Relaxed structures from a DFT study of gaseous BCl2(dmp); name: dichloro(3-dimethylaminopropyl)borane

They can include metastable forms and fragments. An ion may have rearranged or come apart. Learned potentials proposed many of the starting structures.

The neutral form of BCl2(dmp) (1 B, 5 C, 2 Cl, 12 H and 1 N atoms, singlet), relaxed in ωB97X-D3(BJ):
21
pbc="F F F"
B -1.065 0.842 -0.235
Cl -2.392 0.434 -1.443
Cl -0.542 2.618 -0.435
C -1.316 0.469 1.308
C 0.074 0.061 1.862
C 1.066 0.117 0.69
N 0.265 -0.089 -0.557
C 1.018 0.289 -1.774
C -0.122 -1.52 -0.668
H -1.735 1.326 1.851
H -2.038 -0.355 1.412
H 0.054 -0.95 2.299
H 0.422 0.735 2.658
H 1.515 1.114 0.608
H 1.871 -0.632 0.737
H 0.342 0.218 -2.636
H 1.872 -0.392 -1.907
H 1.366 1.322 -1.677
H -0.738 -1.808 0.19
H 0.788 -2.138 -0.698
H -0.707 -1.662 -1.583

The cation of BCl2(dmp) (1 B, 5 C, 2 Cl, 12 H and 1 N atoms, charge +1, doublet), relaxed in ωB97X-D3(BJ):
21
pbc="F F F"
B -1.032 0.856 -0.516
Cl -2.504 0.271 -1.248
Cl -0.688 2.579 -0.524
C -1.302 0.526 1.568
C 0.066 -0.033 1.867
C 1.013 0.173 0.681
N 0.242 -0.078 -0.588
C 1.075 0.286 -1.783
C -0.117 -1.529 -0.695
H -1.538 1.55 1.873
H -2.16 -0.153 1.548
H -0.01 -1.102 2.114
H 0.495 0.48 2.742
H 1.37 1.209 0.636
H 1.88 -0.501 0.707
H 0.457 0.191 -2.686
H 1.927 -0.405 -1.838
H 1.428 1.317 -1.681
H -0.826 -1.805 0.092
H 0.804 -2.12 -0.598
H -0.58 -1.712 -1.67

The neutral form of BCl(dmp) (1 B, 5 C, 1 Cl, 12 H and 1 N atoms, doublet), relaxed in ωB97X-D3(BJ):
20
pbc="F F F"
B 0.127 0.212 -1.41
Cl -1.111 1.039 -2.456
C 0.288 -1.381 -1.385
C 0.693 -1.706 0.076
C 0.89 -0.363 0.789
N -0.065 0.597 0.156
C -1.45 0.337 0.628
C 0.296 2 0.444
H 1.048 -1.732 -2.099
H -0.647 -1.904 -1.656
H 1.62 -2.294 0.147
H -0.084 -2.296 0.588
H 1.896 0.03 0.592
H 0.723 -0.392 1.878
H -1.514 0.501 1.716
H -1.729 -0.695 0.389
H -2.131 1.015 0.101
H 0.22 2.2 1.524
H 1.319 2.177 0.089
H -0.388 2.656 -0.11

The cation of BCl(dmp) (1 B, 5 C, 1 Cl, 12 H and 1 N atoms, charge +1, singlet), relaxed in ωB97X-D3(BJ):
20
pbc="F F F"
B -0.239 0.059 -1.304
Cl -0.946 1.07 -2.486
C 0.367 -1.363 -1.391
C 0.639 -1.747 0.077
C 0.85 -0.413 0.792
N -0.135 0.559 0.166
C -1.504 0.379 0.76
C 0.304 1.977 0.325
H 1.312 -1.271 -1.961
H -0.245 -2.082 -1.955
H 1.52 -2.391 0.203
H -0.216 -2.292 0.506
H 1.853 -0.013 0.584
H 0.697 -0.43 1.88
H -1.453 0.615 1.831
H -1.832 -0.66 0.626
H -2.203 1.056 0.255
H 0.416 2.194 1.396
H 1.265 2.117 -0.187
H -0.449 2.64 -0.116

The anion of BCl(dmp) (1 B, 5 C, 1 Cl, 12 H and 1 N atoms, charge -1, singlet), relaxed in ωB97X-D3(BJ):
20
pbc="F F F"
B -0.205 1.177 -1.229
Cl 1.134 -3.579 -0.905
C -1.604 0.407 -1.193
C -1.777 -0.317 0.153
C -0.362 -0.755 0.502
N 0.53 0.366 0.041
C 1.878 -0.132 -0.316
C 0.638 1.406 1.085
H -2.47 1.009 -1.509
H -1.445 -0.349 -1.994
H -2.447 -1.192 0.112
H -2.191 0.37 0.914
H -0.189 -0.955 1.572
H -0.07 -1.663 -0.055
H 2.451 0.703 -0.74
H 1.782 -0.953 -1.039
H 2.369 -0.539 0.584
H 1.082 0.966 1.994
H -0.36 1.802 1.319
H 1.257 2.228 0.704
